Relaxed structures from a DFT study of these cases:
- Si in place of one Mo atom in the top plane of the Mo(111) surface
- Si in place of one Mo atom 0.7 Å below the Mo(111) surface
- Si in place of one Mo atom 2.5 Å below the Mo(111) surface
- Si in place of one Mo atom 5.2 Å below the Mo(111) surface

They can include metastable forms, forms that only their symmetry keeps from distorting, and reference structures, such as a clean host or a free molecule. Many lattices were held, and may come from another functional. Learned potentials proposed many of the starting structures, and made any amorphous part.

A slab (35 Mo and 1 Si atoms), relaxed in rev-vdW-DF2 with the first 9 atoms held:
36
Lattice="7.7127 0 0 -3.8564 6.6794 0 0 0 23.5" pbc="T T F"
Mo 2.571 0 5.5
Mo -1.286 2.227 5.5
Mo 2.571 4.453 5.5
Mo 5.142 0 6.409
Mo 1.286 2.227 6.409
Mo -2.571 4.453 6.409
Mo 0 0 7.318
Mo 3.856 2.227 7.318
Mo 0 4.453 7.318
Mo 2.572 0.002 8.077
Mo 6.425 2.226 8.077
Mo 2.572 4.451 8.077
Mo 5.141 0.001 9.058
Mo 1.286 2.227 9.058
Mo 5.141 4.452 9.058
Mo 0 0 9.958
Mo 3.856 2.227 9.957
Mo 0 4.453 9.958
Mo -1.277 2.227 10.904
Mo 2.567 4.46 10.904
Mo -1.29 6.672 10.904
Mo 1.264 2.227 11.814
Mo -2.56 4.471 11.814
Mo 1.296 6.661 11.814
Mo 3.856 2.227 12.604
Mo 0 0 12.726
Mo 0 4.453 12.726
Mo 2.6 0.051 13.673
Mo 6.369 2.227 13.672
Mo 2.6 4.402 13.673
Mo 1.272 2.226 14.444
Mo -2.564 4.465 14.444
Mo 1.292 6.668 14.444
Si 3.855 2.228 15.132
Mo 0 0 15.16
Mo 0.001 4.453 15.16

A slab (35 Mo and 1 Si atoms), relaxed in rev-vdW-DF2 with the first 9 atoms held:
36
Lattice="7.7127 0 0 -3.8564 6.6794 0 0 0 23.5" pbc="T T F"
Mo 2.571 0 5.5
Mo -1.286 2.227 5.5
Mo 2.571 4.453 5.5
Mo 5.142 0 6.409
Mo 1.286 2.227 6.409
Mo -2.571 4.453 6.409
Mo 0 0 7.318
Mo 3.856 2.227 7.318
Mo 0 4.453 7.318
Mo 2.574 0 8.072
Mo 6.426 2.223 8.072
Mo 2.569 4.456 8.072
Mo 5.142 0 9.062
Mo 1.285 2.227 9.053
Mo -2.571 4.453 9.053
Mo 0.01 0 9.951
Mo 3.851 2.235 9.952
Mo -0.005 4.444 9.952
Mo 2.559 0 10.892
Mo -1.279 2.237 10.892
Mo 2.577 4.442 10.892
Mo 5.142 0 11.744
Mo 1.285 2.227 11.812
Mo -2.571 4.453 11.812
Mo 7.68 0 12.689
Mo 3.873 2.198 12.69
Mo 0.016 4.482 12.689
Mo 2.571 0 13.697
Mo 6.427 2.226 13.697
Mo 2.57 4.454 13.697
Si 5.14 0 14.419
Mo 1.285 2.226 14.442
Mo -2.571 4.453 14.442
Mo 0.002 0 15.12
Mo 3.854 2.23 15.121
Mo -0.002 4.45 15.121

A slab (35 Mo and 1 Si atoms), relaxed in rev-vdW-DF2 with the first 9 atoms held:
36
Lattice="7.7127 0 0 -3.8564 6.6794 0 0 0 23.5" pbc="T T F"
Mo 2.571 0 5.5
Mo -1.286 2.227 5.5
Mo 2.571 4.453 5.5
Mo 5.142 0 6.409
Mo 1.286 2.227 6.409
Mo -2.571 4.453 6.409
Mo 0 0 7.318
Mo 3.856 2.227 7.318
Mo 0 4.453 7.318
Mo -1.285 2.227 8.074
Mo 2.57 4.453 8.074
Mo -1.285 6.678 8.074
Mo 5.147 0.009 9.055
Mo 1.291 2.217 9.054
Mo 5.131 4.453 9.054
Mo 0 0 9.954
Mo 3.856 2.226 9.954
Mo 0 4.453 9.962
Mo -1.274 2.246 10.91
Mo 2.548 4.453 10.91
Mo -1.274 6.66 10.91
Mo 5.154 0.021 11.784
Mo 1.297 2.206 11.784
Mo 5.118 4.453 11.784
Si 0 4.453 12.603
Mo 0 0 12.688
Mo 3.856 2.227 12.688
Mo -1.273 2.249 13.697
Mo 2.545 4.453 13.698
Mo -1.272 6.657 13.698
Mo 5.152 0.018 14.388
Mo 1.295 2.21 14.387
Mo 5.122 4.453 14.387
Mo 0 0 15.131
Mo 3.856 2.227 15.131
Mo 0 4.454 15.077

A slab (35 Mo and 1 Si atoms), relaxed in rev-vdW-DF2 with the first 9 atoms held:
36
Lattice="7.7127 0 0 -3.8564 6.6794 0 0 0 23.5" pbc="T T F"
Mo 2.571 0 5.5
Mo -1.286 2.227 5.5
Mo 2.571 4.453 5.5
Mo 5.142 0 6.409
Mo 1.286 2.227 6.409
Mo -2.571 4.453 6.409
Mo 0 0 7.318
Mo 3.856 2.227 7.318
Mo 0 4.453 7.318
Mo -1.284 2.226 8.075
Mo 2.57 4.454 8.075
Mo -1.286 6.678 8.075
Mo 5.135 0.011 9.019
Mo 1.299 2.226 9.019
Mo 5.135 4.442 9.019
Mo 0 0 9.944
Mo 0 4.453 9.944
Si 3.856 2.226 9.975
Mo -1.27 2.226 10.856
Mo 2.563 4.467 10.856
Mo -1.293 6.666 10.856
Mo 5.131 0.018 11.765
Mo 1.307 2.226 11.765
Mo 5.131 4.435 11.765
Mo 0 0 12.675
Mo 3.856 2.226 12.68
Mo 0 4.453 12.675
Mo -1.284 2.226 13.64
Mo 2.57 4.454 13.64
Mo -1.286 6.678 13.64
Mo 1.285 2.226 14.392
Mo -2.571 4.453 14.392
Mo 1.286 6.679 14.392
Mo 0 0 15.127
Mo 3.856 2.226 15.137
Mo 0 4.453 15.127
